Relaxed surfaces of La3InO (Pm-3m)

Miller indices refer to the conventional cell with roughly a = 5.2 Å. A slab's termination, or an adsorbate's site, needn't be the most stable one. Unless it was free, the lattice is the bulk crystal's, which may come from another functional.

A (100) slab (2 In, 6 La and 2 O atoms), relaxed in RPBE with the first 5 atoms held:
10
Lattice="5.1435 0 0 0 5.1435 0 0 0 23.3552" pbc="T T F"
O 2.572 2.572 6.536
La 2.572 0 6.578
La 0 2.572 6.578
In 0 0 9.142
La 2.572 2.572 9.142
La 2.572 0 11.708
La 0 2.572 11.708
O 2.572 2.572 11.793
In 0 0 13.99
La 2.572 2.572 14.255

A (100) slab (2 In, 6 La and 2 O atoms), relaxed in RPBE with the first 5 atoms held:
10
Lattice="5.1435 0 0 0 5.1435 0 0 0 23.3552" pbc="T T F"
La 2.572 2.572 6.627
In 0 0 6.873
La 2.572 0 9.142
La 0 2.572 9.142
O 2.572 2.572 9.142
La 2.572 2.572 11.698
In 0 0 11.888
La 2.572 0 14.327
La 0 2.572 14.327
O 2.572 2.572 14.344

A (100) slab with N added as an adsorbate (2 In, 6 La, 1 N and 2 O atoms), relaxed in RPBE with the first 5 atoms held:
11
Lattice="5.1435 0 0 0 5.1435 0 0 0 23.3552" pbc="T T F"
La 2.572 2.572 6.627
In 0 0 6.873
La 2.572 0 9.142
La 0 2.572 9.142
O 2.572 2.572 9.142
In 0.007 0.007 11.741
La 2.543 2.543 11.743
O 2.511 2.511 14.333
La 5.087 2.417 14.603
La 2.417 5.087 14.603
N 0.268 0.268 15.21
